Relaxed structures from a DFT study of these cases:
- an O vacancy with added 2 H near the interface of amorphous HfO2 on amorphous InGaZnO4
- an O vacancy near the interface of amorphous HfO2 on amorphous InGaZnO4

They can include metastable forms and reference structures, such as a clean host or a free molecule. Learned potentials proposed many of the starting structures, and made any amorphous part.

A periodic cell (Ga20H2Hf40In20O159Zn20, charge +4), relaxed in r2SCAN:
261
Lattice="11 0 0 0 11 0 0 0 26.3517" pbc="T T T"
O 7.947 1.03 0.012
O 6.158 8.388 0.055
In 1.783 9.336 0.256
O 5.232 0.085 0.451
O 4.462 5.72 0.458
Ga 0.945 4.368 0.71
O 3.521 8.304 0.677
In 9.543 2.217 0.901
O 10.42 5.604 0.869
Zn 5.3 2.023 1.009
O 0.284 7.985 1.126
O 7.675 9.805 1.523
Zn 7.07 7.595 1.622
O 7.256 5.5 1.727
In 1.948 1.095 1.941
In 4.889 9.633 1.867
In 9.762 9.628 1.876
O 0.816 10.334 1.854
O 0.848 2.907 1.994
O 1.913 5.428 1.963
Zn 7.341 0.619 2.106
O 3.737 2.212 2.202
In 3.709 6.651 2.212
O 6.713 2.462 2.34
Ga 9.074 5.559 2.254
O 8.879 7.521 2.318
Ga 0.737 6.822 2.504
O 9.328 0.86 2.612
O 9.285 3.697 2.64
O 5.43 7.809 2.769
Zn 3.009 3.832 2.893
Zn 6.232 4.246 2.858
O 3.258 10.523 2.856
O 2.066 7.881 3.164
O 5.908 10.921 3.433
O 4.578 4.959 3.472
O 10.524 5.976 3.642
Ga 1.665 9.677 3.584
Zn 4.304 1.021 3.737
In 0.172 3.893 3.784
Zn 8.204 2.546 3.892
O 10.429 9.359 3.946
O 1.259 0.736 4.078
In 9.194 7.678 4.53
In 10.239 0.453 4.591
O 2.062 4.09 4.588
O 7.724 6.061 4.566
In 5.884 7.233 4.726
Ga 6.882 10.453 4.898
O 3.793 6.933 5.003
O 7.348 8.724 5.009
O 6.825 3.333 5.08
O 8.221 0.764 5.234
O 10.182 2.736 5.173
O 3.811 1.847 5.407
O 2.177 9.592 5.428
In 3.72 4.895 5.53
Ga 7.31 4.883 5.92
In 2.08 0.74 6.053
Zn 5.498 2.246 6.109
Ga 3.107 8.176 6.121
O 6.051 0.198 6.394
O 5.676 5.652 6.392
O 9.968 7.639 6.486
O 0.037 10.851 6.498
Zn 0.438 8.925 6.748
O 4.808 8.654 6.8
Ga 10.63 3.203 6.9
Ga 7.8 1.099 7.095
O 0.117 4.91 7.372
O 8.389 4.993 7.413
O 1.884 7.627 7.36
O 1.037 2.081 7.514
O 3.265 4.524 7.59
Ga 9.783 6.225 7.594
Ga 4.921 10.318 7.566
Zn 5.711 7.149 7.673
O 6.505 2.336 7.797
O 9.239 2.292 7.777
O 3.206 10.979 7.778
Zn 1.756 5.824 7.948
O 8.545 10.738 8.081
In 10.49 0.553 8.424
Zn 2.294 2.875 8.654
O 7.315 7.403 8.682
O 0.644 9.686 8.872
In 7.844 3.582 8.958
Ga 4.399 4.734 9.133
O 4.628 6.637 9.226
In 7.617 9.341 9.226
O 5.806 10.586 9.158
O 10.344 6.79 9.332
Ga 2.397 10.242 9.277
Zn 5.567 1.587 9.533
O 3.988 2.92 9.594
O 6.164 4.614 9.931
O 2.436 5.791 9.884
O 3.667 9.139 10.039
Ga 10.945 8.441 10.052
O 2 0.592 10.414
O 10.151 1.082 10.424
O 9.291 4.085 10.403
O 7.248 2.163 10.459
O 1.316 3.217 10.456
In 6.373 6.67 10.527
Ga 3.274 7.378 10.491
O 9.312 9.156 10.573
Ga 9.648 5.827 10.773
O 1.435 8.054 11.137
O 6.474 8.836 11.075
Ga 4.983 10.062 11.11
Ga 1.696 4.853 11.231
O 4.91 0.916 11.337
In 3.153 2.041 11.482
In 10.584 2.926 11.543
In 8.425 0.932 11.611
O 8.198 6.527 11.578
Zn 0.619 0.198 11.662
Zn 6.534 3.257 11.903
O 0.09 5.526 11.907
O 4.537 6.816 11.929
O 3.07 4.098 12.2
In 8.308 8.516 12.322
O 0.014 9.73 12.688
O 4.353 9.641 12.841
Ga 4.202 5.298 12.942
O 7.853 10.508 12.94
O 10.361 1.339 12.971
Ga 1.095 8.257 12.989
O 2.23 1.072 13.188
O 7.503 2.119 13.218
O 5.694 4.263 13.22
O 2.071 6.592 13.425
O 0.564 3.603 13.46
Zn 5.425 8.267 13.543
O 10.434 7.423 13.696
O 7.23 7.86 13.928
Zn 9.865 10.587 13.916
Zn 3.141 10.489 14.003
Hf 0.366 5.484 14.075
Hf 6.972 0.764 14.55
Hf 0.939 1.905 14.513
H 10.298 7.789 14.586
O 1.874 8.812 14.672
O 4.044 5.385 14.845
Zn 7.96 6.552 15.018
O 9.655 5.43 15.121
O 5.21 1.99 15.246
Hf 5.452 4.004 15.343
Hf 2.985 7.12 15.284
O 4.762 8.026 15.401
O 8.524 10.692 15.351
O 0.229 0.118 15.512
O 10.208 2.455 15.6
O 7.224 4.812 15.555
O 5.765 10.537 15.687
O 1.372 5.843 15.829
O 2.082 2.788 15.851
O 2.882 10.861 15.911
O 7.716 2.038 16.174
Hf 8.981 3.937 16.27
Hf 9.549 0.845 16.594
Hf 1.258 9.698 16.646
Hf 4.467 0.762 16.758
O 7.628 7.539 16.791
Hf 6.02 8.854 16.871
H 7.074 1.886 16.984
O 10.697 8.045 17.021
O 2.428 7.858 17.141
O 5.374 4.229 17.384
O 10.9 4.236 17.462
Hf 1.768 3.273 17.715
Hf 0.803 6.464 17.697
O 10.205 10.427 17.907
O 6.029 1.436 17.983
O 8.308 4.54 18.015
O 5.196 7.421 18.058
O 3.457 2.074 18.192
Hf 6.695 5.91 18.229
Hf 8.99 8.52 18.212
O 7.425 9.837 18.214
O 4.777 10.065 18.172
O 9.299 1.959 18.295
O 2.054 10.227 18.337
O 2.201 5.101 18.598
O 0.904 1.88 18.834
Hf 3.528 8.452 19.023
Hf 5.222 3.114 19.189
Hf 9.919 3.779 19.314
O 10.625 5.932 19.327
O 8.07 7.019 19.256
O 1.636 7.612 19.557
Hf 6.384 0.19 19.701
Hf 9.963 0.538 19.665
Hf 2.586 0.702 19.754
O 5.873 5.119 19.802
O 10.016 8.6 19.965
O 6.866 2.376 20.183
O 4.607 1.186 20.291
Hf 1.488 5.691 20.514
O 3.112 9.834 20.538
O 8.706 4.687 20.568
O 4.239 7.489 20.639
O 8.281 10.936 20.561
O 0.626 0.021 20.67
O 0.55 3.964 20.695
O 9.763 2.204 20.829
O 4.121 3.748 20.788
Hf 9.297 6.614 20.959
Hf 0.73 8.989 21.108
O 2.319 1.897 21.397
O 6.067 9.913 21.354
Hf 4.725 5.643 21.659
Hf 7.56 3.479 21.752
O 0.251 6.912 21.766
O 7.943 7.793 21.833
Hf 0.465 2.253 21.961
O 2.618 5.871 22.096
O 6.588 5.157 22.314
Hf 4.238 9.158 22.263
Hf 7.973 9.737 22.332
Hf 4.17 2.274 22.35
O 2.147 8.627 22.542
O 10.17 9.478 22.505
O 4.106 0.153 22.806
O 6.191 2.356 22.848
O 9.036 5.671 22.88
O 5.161 7.356 23.062
O 4.232 4.234 23.234
O 8.707 2.937 23.316
O 0.66 0.808 23.458
O 0.464 3.422 23.54
Hf 7.306 6.717 23.568
Hf 1.597 6.953 23.555
O 8.592 0.087 23.885
O 7.335 8.769 24.049
O 3.291 2.043 24.258
Hf 9.729 4.427 24.407
Hf 10.432 10.419 24.379
O 3.998 9.221 24.481
O 6.176 0.287 24.553
Hf 7.288 2.029 24.639
O 0.146 6.013 24.638
O 3.027 6.317 24.74
Hf 4.174 0.199 24.866
O 5.943 5.821 24.885
O 0.684 8.612 24.876
Hf 1.266 2.026 25.047
Hf 4.088 4.355 25.217
O 8.532 6.327 25.277
Hf 4.653 7.419 25.365
O 5.615 3.007 25.69
O 8.295 3.606 25.701
Hf 7.326 10.02 25.773
O 10.831 0.77 25.901
O 10.812 3.325 25.935
Hf 10.205 7.284 25.9
O 9.35 9.252 25.88
O 2.336 3.676 26.004
O 2.436 0.393 26.113
Zn 7.004 4.962 26.262

A periodic cell (Ga20H2Hf40In20O159Zn20, charge +4), relaxed in r2SCAN:
261
Lattice="11 0 0 0 11 0 0 0 26.3517" pbc="T T T"
O 7.913 1.025 0.01
O 6.139 8.385 0.066
In 1.768 9.325 0.272
O 5.216 0.081 0.465
O 4.481 5.714 0.474
Ga 0.917 4.37 0.728
O 3.507 8.293 0.693
In 9.497 2.217 0.892
O 10.4 5.611 0.897
Zn 5.292 2.015 1.019
O 0.261 7.99 1.14
O 7.661 9.8 1.524
Zn 7.056 7.595 1.627
O 7.244 5.498 1.725
In 1.94 1.091 1.949
In 4.875 9.623 1.875
In 9.75 9.639 1.873
O 0.805 10.334 1.866
O 0.871 2.922 2.026
O 1.9 5.44 1.965
Zn 7.321 0.61 2.101
O 3.734 2.204 2.216
In 3.694 6.647 2.223
O 6.712 2.463 2.333
Ga 9.053 5.557 2.276
O 8.863 7.52 2.32
Ga 0.718 6.825 2.513
O 9.31 0.868 2.613
O 9.277 3.696 2.652
Zn 6.204 4.244 2.831
O 5.418 7.802 2.779
Zn 2.977 3.822 2.892
O 3.251 10.512 2.872
O 2.049 7.879 3.182
O 5.899 10.92 3.439
O 4.557 4.947 3.47
Ga 1.652 9.676 3.594
Zn 4.289 1.013 3.749
O 10.509 5.98 3.659
In 0.157 3.9 3.798
Zn 8.185 2.533 3.876
O 10.412 9.369 3.947
O 1.264 0.724 4.09
In 9.178 7.69 4.519
In 10.238 0.462 4.59
O 2.049 4.083 4.601
O 7.712 6.059 4.559
In 5.873 7.225 4.729
Ga 6.878 10.449 4.899
O 3.787 6.915 5.016
O 7.335 8.718 5.016
O 6.821 3.316 5.076
O 8.22 0.754 5.238
O 10.199 2.72 5.185
O 3.807 1.838 5.423
O 2.152 9.572 5.449
In 3.715 4.871 5.532
Ga 7.308 4.869 5.904
In 2.076 0.731 6.071
Zn 5.503 2.23 6.109
Ga 3.095 8.156 6.132
O 6.057 0.19 6.402
O 5.672 5.621 6.399
O 9.98 7.646 6.462
O 0.027 10.869 6.5
Zn 0.447 8.936 6.728
O 4.799 8.65 6.793
Ga 10.655 3.179 6.907
Ga 7.815 1.084 7.098
O 0.146 4.889 7.363
O 8.409 4.988 7.381
O 1.879 7.605 7.378
Ga 9.818 6.201 7.52
O 1.055 2.069 7.559
O 3.273 4.487 7.599
Ga 4.928 10.307 7.569
Zn 5.688 7.137 7.656
O 6.521 2.33 7.791
O 9.253 2.279 7.776
O 3.216 10.973 7.792
Zn 1.785 5.801 7.978
O 8.555 10.737 8.112
In 10.501 0.552 8.441
Zn 2.339 2.84 8.688
O 7.283 7.409 8.679
O 0.671 9.695 8.837
In 7.854 3.579 8.934
Ga 4.479 4.688 9.081
O 4.56 6.596 9.177
O 5.814 10.574 9.159
O 10.354 6.792 9.269
In 7.628 9.337 9.256
Ga 2.426 10.218 9.295
Zn 5.603 1.566 9.535
O 4.049 2.901 9.593
O 6.217 4.669 9.9
O 2.338 5.808 9.931
Ga 10.973 8.441 9.994
O 3.7 9.117 10.059
O 9.347 4.026 10.33
O 2.048 0.522 10.479
O 10.194 1.071 10.457
O 7.273 2.168 10.457
In 6.296 6.756 10.487
Ga 3.216 7.372 10.483
O 9.333 9.072 10.543
O 1.44 3.13 10.553
Ga 9.81 5.736 10.649
O 1.411 8.119 11.13
O 6.536 8.823 11.083
Ga 5.042 10.038 11.124
Ga 1.836 4.778 11.316
O 4.981 0.903 11.35
In 3.211 1.977 11.522
O 8.263 6.417 11.478
In 8.46 0.921 11.609
In 10.647 2.946 11.579
Zn 0.647 0.19 11.715
Zn 6.589 3.248 11.915
O 0.111 5.277 11.852
O 4.526 6.853 11.864
O 3.266 4.06 12.211
H 8.045 6.017 12.338
In 8.664 8.526 12.452
O 10.879 9.754 12.702
Ga 4.346 5.345 12.887
O 4.51 9.71 12.9
O 7.85 10.477 12.928
O 10.437 1.397 13.006
Ga 0.965 8.251 12.987
O 2.255 1.041 13.236
O 7.61 2.139 13.195
O 5.949 4.468 13.182
O 2.046 6.611 13.367
O 10.338 7.334 13.371
O 0.699 3.687 13.613
Zn 5.582 8.338 13.583
O 7.289 7.569 13.661
Hf 0.285 5.619 14.036
Zn 9.914 10.68 14.024
Zn 3.212 10.457 14.056
Hf 6.926 0.754 14.462
Hf 0.987 1.948 14.544
O 1.888 8.857 14.605
O 5.233 2.075 14.839
O 4.088 5.454 14.761
O 9.493 5.375 15.016
Zn 8.019 6.696 15.138
Hf 3.005 7.18 15.215
Hf 5.456 4.067 15.28
O 4.781 8.136 15.382
O 8.485 10.763 15.361
O 0.234 0.142 15.562
O 10.249 2.473 15.654
O 1.333 5.958 15.778
O 5.701 10.747 15.778
O 2.284 2.554 15.939
O 7.016 5.064 16.047
O 2.973 10.859 15.974
O 7.665 2.156 16.12
Hf 9.015 3.963 16.311
Hf 4.34 1.273 16.542
Hf 9.521 0.885 16.625
Hf 1.339 9.73 16.647
O 7.678 7.779 16.74
H 7.06 1.964 16.91
O 4.712 3.519 17.031
Hf 5.967 9.047 16.956
O 2.487 7.872 17.119
O 10.748 8.103 17.095
O 10.97 4.283 17.393
Hf 1.811 3.28 17.74
Hf 0.835 6.497 17.695
O 5.865 1.367 17.951
O 8.517 4.66 18.042
O 5.25 7.398 17.983
O 10.167 10.502 17.954
Hf 6.877 6.037 18.083
Hf 9.043 8.635 18.207
O 7.45 9.951 18.211
O 3.297 1.937 18.349
O 9.227 2.014 18.296
O 1.993 10.242 18.381
O 4.855 9.919 18.487
O 2.219 5.098 18.62
O 0.765 2.067 18.91
Hf 3.583 8.354 19.039
Hf 5.147 3.01 19.14
O 8.12 7.093 19.219
Hf 10.015 3.8 19.314
O 5.932 4.852 19.252
O 10.667 5.929 19.338
O 1.628 7.615 19.547
Hf 6.298 0.125 19.706
Hf 9.89 0.592 19.704
Hf 2.561 0.642 19.819
O 10.038 8.623 19.981
O 6.827 2.28 20.142
O 4.561 1.154 20.378
Hf 1.506 5.723 20.532
O 8.732 4.684 20.567
O 4.195 7.296 20.605
O 3.051 9.752 20.587
O 8.244 10.911 20.592
O 0.577 0.065 20.689
O 4.213 3.786 20.822
O 0.54 4.024 20.799
O 9.706 2.248 20.867
Hf 9.313 6.617 20.95
Hf 0.747 9.003 21.1
O 2.304 1.936 21.417
O 6.027 9.874 21.404
Hf 7.549 3.424 21.657
Hf 4.635 5.618 21.799
O 0.247 6.945 21.771
O 7.936 7.787 21.814
Hf 0.445 2.268 21.97
O 6.573 5.169 22.154
O 2.55 5.827 22.188
Hf 4.199 9.185 22.32
Hf 7.959 9.725 22.337
Hf 4.154 2.266 22.363
O 10.16 9.485 22.522
O 2.127 8.618 22.591
O 4.061 0.148 22.837
O 6.173 2.363 22.837
O 9.029 5.698 22.889
O 5.109 7.356 23.089
O 8.659 2.96 23.295
O 4.2 4.218 23.297
O 0.641 0.81 23.472
Hf 7.297 6.704 23.534
O 0.43 3.409 23.575
Hf 1.556 6.956 23.599
O 8.564 0.078 23.902
O 7.32 8.737 24.053
O 3.263 2.031 24.279
Hf 9.701 4.416 24.397
Hf 10.415 10.413 24.38
O 3.982 9.229 24.516
O 6.149 0.282 24.552
Hf 7.263 2.028 24.619
O 0.108 6.007 24.665
O 2.996 6.329 24.79
Hf 4.152 0.212 24.903
O 5.928 5.8 24.851
O 0.654 8.608 24.904
Hf 1.236 2.024 25.063
Hf 4.068 4.344 25.276
O 8.497 6.317 25.283
Hf 4.646 7.412 25.366
O 5.586 2.983 25.694
O 8.271 3.592 25.696
Hf 7.309 10.016 25.768
O 10.803 0.773 25.914
Hf 10.167 7.278 25.922
O 9.326 9.249 25.889
O 10.785 3.332 25.961
O 2.314 3.667 26.035
O 2.414 0.388 26.142
Zn 7.016 4.992 26.246

A periodic cell (Ga20H2Hf40In20O159Zn20, charge +4), relaxed in r2SCAN:
261
Lattice="11 0 0 0 11 0 0 0 26.3517" pbc="T T T"
O 7.947 1.037 0.005
O 6.162 8.393 0.053
In 1.787 9.336 0.263
O 5.23 0.089 0.447
O 4.464 5.729 0.457
Ga 0.947 4.371 0.711
O 3.525 8.306 0.679
In 9.538 2.227 0.9
O 10.422 5.609 0.872
Zn 5.297 2.028 1.007
O 0.287 7.986 1.124
O 7.675 9.812 1.52
Zn 7.067 7.598 1.626
O 7.254 5.504 1.732
In 1.945 1.095 1.94
In 4.889 9.636 1.866
In 9.76 9.631 1.874
O 0.812 10.336 1.852
O 0.848 2.909 1.993
O 1.913 5.429 1.965
Zn 7.339 0.626 2.1
O 3.734 2.211 2.2
In 3.711 6.649 2.221
O 6.717 2.469 2.324
Ga 9.073 5.564 2.255
O 8.879 7.527 2.315
Ga 0.736 6.823 2.503
O 9.327 0.867 2.61
O 9.287 3.702 2.638
O 5.429 7.814 2.774
Zn 3.009 3.829 2.898
Zn 6.234 4.246 2.871
O 3.254 10.52 2.855
O 2.064 7.885 3.16
O 5.904 10.928 3.424
O 4.572 4.955 3.472
O 10.521 5.98 3.642
Ga 1.659 9.678 3.586
Zn 4.295 1.018 3.736
In 0.17 3.897 3.783
Zn 8.207 2.545 3.884
O 10.427 9.362 3.944
O 1.258 0.732 4.079
In 9.19 7.683 4.529
In 10.237 0.455 4.591
O 2.057 4.086 4.592
O 7.718 6.071 4.569
In 5.875 7.245 4.736
Ga 6.881 10.46 4.887
O 3.78 6.924 4.994
O 7.348 8.732 5.003
O 6.816 3.342 5.053
O 8.217 0.772 5.228
O 10.182 2.735 5.17
O 3.801 1.847 5.402
O 2.162 9.581 5.432
In 3.712 4.89 5.541
Ga 7.301 4.883 5.912
In 2.072 0.738 6.057
Zn 5.492 2.249 6.09
Ga 3.093 8.162 6.117
O 6.043 0.199 6.378
O 5.667 5.647 6.386
O 9.963 7.639 6.486
O 0.029 10.858 6.499
Zn 0.434 8.926 6.749
O 4.807 8.638 6.777
Ga 10.627 3.196 6.898
Ga 7.795 1.102 7.089
O 0.112 4.904 7.368
O 8.377 4.991 7.41
O 1.88 7.614 7.367
O 1.031 2.078 7.524
Ga 4.916 10.304 7.541
O 3.256 4.524 7.605
Ga 9.779 6.219 7.587
Zn 5.694 7.135 7.677
O 6.5 2.348 7.768
O 9.236 2.291 7.776
O 3.202 10.964 7.766
Zn 1.748 5.815 7.97
O 8.54 10.741 8.075
In 10.484 0.551 8.433
Zn 2.281 2.875 8.665
O 7.305 7.388 8.677
In 7.834 3.582 8.949
O 0.636 9.674 8.851
O 5.804 10.565 9.128
Ga 4.368 4.727 9.179
O 4.63 6.621 9.233
In 7.614 9.329 9.206
O 10.352 6.769 9.323
Ga 2.39 10.223 9.263
Zn 5.553 1.565 9.508
O 3.986 2.898 9.582
O 2.451 5.75 9.918
O 6.15 4.599 10.01
Ga 10.941 8.43 10.033
O 3.66 9.111 10.007
O 1.981 0.571 10.398
O 10.135 1.077 10.439
O 7.221 2.157 10.406
O 9.273 4.069 10.415
O 1.334 3.198 10.503
In 6.377 6.678 10.537
Ga 3.266 7.361 10.502
O 9.311 9.147 10.542
Ga 9.654 5.811 10.766
O 1.423 8.036 11.124
O 6.482 8.845 11.069
Ga 4.968 10.034 11.085
O 4.9 0.875 11.303
Ga 1.731 4.825 11.3
In 3.157 2.008 11.467
In 8.365 0.913 11.558
In 10.577 2.919 11.562
O 8.214 6.536 11.566
Zn 0.606 0.195 11.665
Zn 6.56 3.339 11.862
O 0.084 5.485 11.911
O 4.545 6.808 11.928
O 3.174 4.078 12.182
In 8.329 8.524 12.316
O 10.999 9.723 12.68
O 4.293 9.578 12.791
O 10.407 1.372 13.007
Ga 4.277 5.287 12.951
Ga 1.067 8.243 12.976
O 7.932 10.513 12.955
O 7.469 2.108 13.121
O 2.257 1.051 13.174
O 5.818 4.341 13.29
O 2.039 6.583 13.413
O 0.675 3.611 13.469
Zn 5.423 8.286 13.542
O 10.403 7.418 13.696
O 7.216 7.858 13.897
Zn 9.839 10.618 13.897
Zn 3.112 10.44 13.96
Hf 0.339 5.469 14.077
Hf 0.999 1.902 14.52
Hf 7.012 0.884 14.606
H 10.284 7.809 14.577
O 1.834 8.799 14.668
O 4.025 5.39 14.845
O 9.562 5.349 15.02
Zn 7.952 6.58 15.007
O 5.216 2.047 15.257
Hf 2.965 7.128 15.27
Hf 5.448 4.059 15.397
O 4.732 8.062 15.394
O 8.514 10.71 15.385
O 0.229 0.119 15.492
O 10.373 2.524 15.686
O 5.75 10.603 15.673
O 1.338 5.848 15.824
O 2.218 2.729 15.863
O 7.128 5.018 15.856
O 2.86 10.839 15.864
O 7.84 2.159 16.006
Hf 8.97 3.924 16.301
Hf 9.564 0.908 16.556
Hf 1.205 9.683 16.641
Hf 4.373 0.794 16.678
O 7.638 7.638 16.771
Hf 6.003 8.914 16.857
O 10.692 8.049 17.032
O 2.418 7.854 17.134
O 5.263 4.193 17.418
H 6.809 1.775 17.452
O 10.911 4.28 17.474
Hf 1.77 3.276 17.69
Hf 0.801 6.461 17.709
O 10.174 10.448 17.882
O 6.033 1.453 17.96
O 5.205 7.451 18.034
O 8.339 4.53 18.066
Hf 6.718 5.906 18.142
O 4.738 10.115 18.143
O 3.457 2.055 18.212
Hf 8.964 8.553 18.203
O 9.282 1.975 18.288
O 7.381 9.864 18.273
O 2.023 10.236 18.315
O 2.206 5.096 18.598
O 0.894 1.902 18.821
Hf 3.532 8.461 18.999
Hf 5.188 3.161 19.232
O 8.08 7.009 19.214
Hf 9.94 3.785 19.326
O 10.64 5.935 19.351
Hf 9.957 0.545 19.644
O 1.643 7.617 19.556
Hf 2.589 0.701 19.737
Hf 6.386 0.164 19.769
O 5.879 5.131 19.759
O 10.008 8.615 19.959
O 6.862 2.386 20.165
O 4.62 1.201 20.286
Hf 1.499 5.69 20.521
O 3.118 9.843 20.519
O 8.731 4.686 20.593
O 4.247 7.507 20.624
O 8.288 10.956 20.591
O 0.619 0.027 20.655
O 0.569 3.965 20.72
O 9.772 2.204 20.824
O 4.092 3.785 20.8
Hf 9.295 6.622 20.948
Hf 0.729 8.99 21.092
O 2.327 1.889 21.385
O 6.071 9.916 21.363
Hf 4.734 5.675 21.649
Hf 7.558 3.48 21.741
O 0.254 6.922 21.765
O 7.935 7.795 21.821
Hf 0.471 2.241 21.956
O 2.631 5.9 22.099
O 6.59 5.163 22.298
Hf 4.223 9.161 22.263
Hf 8.006 9.733 22.346
Hf 4.162 2.285 22.361
O 2.145 8.643 22.534
O 10.171 9.475 22.508
O 4.109 0.156 22.802
O 6.185 2.356 22.836
O 9.04 5.692 22.888
O 5.161 7.364 23.053
O 4.234 4.245 23.236
O 8.697 2.944 23.312
O 0.671 0.802 23.459
O 0.458 3.411 23.539
Hf 7.311 6.72 23.565
Hf 1.595 6.969 23.558
O 8.602 0.082 23.895
O 7.35 8.765 24.051
O 3.289 2.045 24.256
Hf 9.73 4.428 24.401
Hf 10.444 10.421 24.387
O 6.178 0.289 24.548
O 3.995 9.223 24.479
Hf 7.278 2.039 24.639
O 0.148 6.016 24.636
O 3.025 6.328 24.741
Hf 4.175 0.2 24.866
O 5.944 5.827 24.88
O 0.69 8.615 24.876
Hf 1.264 2.032 25.047
Hf 4.089 4.366 25.216
O 8.53 6.33 25.285
Hf 4.654 7.423 25.369
O 5.611 3.006 25.682
O 8.293 3.612 25.697
Hf 7.333 10.026 25.771
O 10.831 0.778 25.901
O 10.812 3.332 25.935
Hf 10.206 7.283 25.901
O 9.357 9.255 25.886
O 2.336 3.68 26
O 2.436 0.393 26.11
Zn 7.014 4.979 26.263
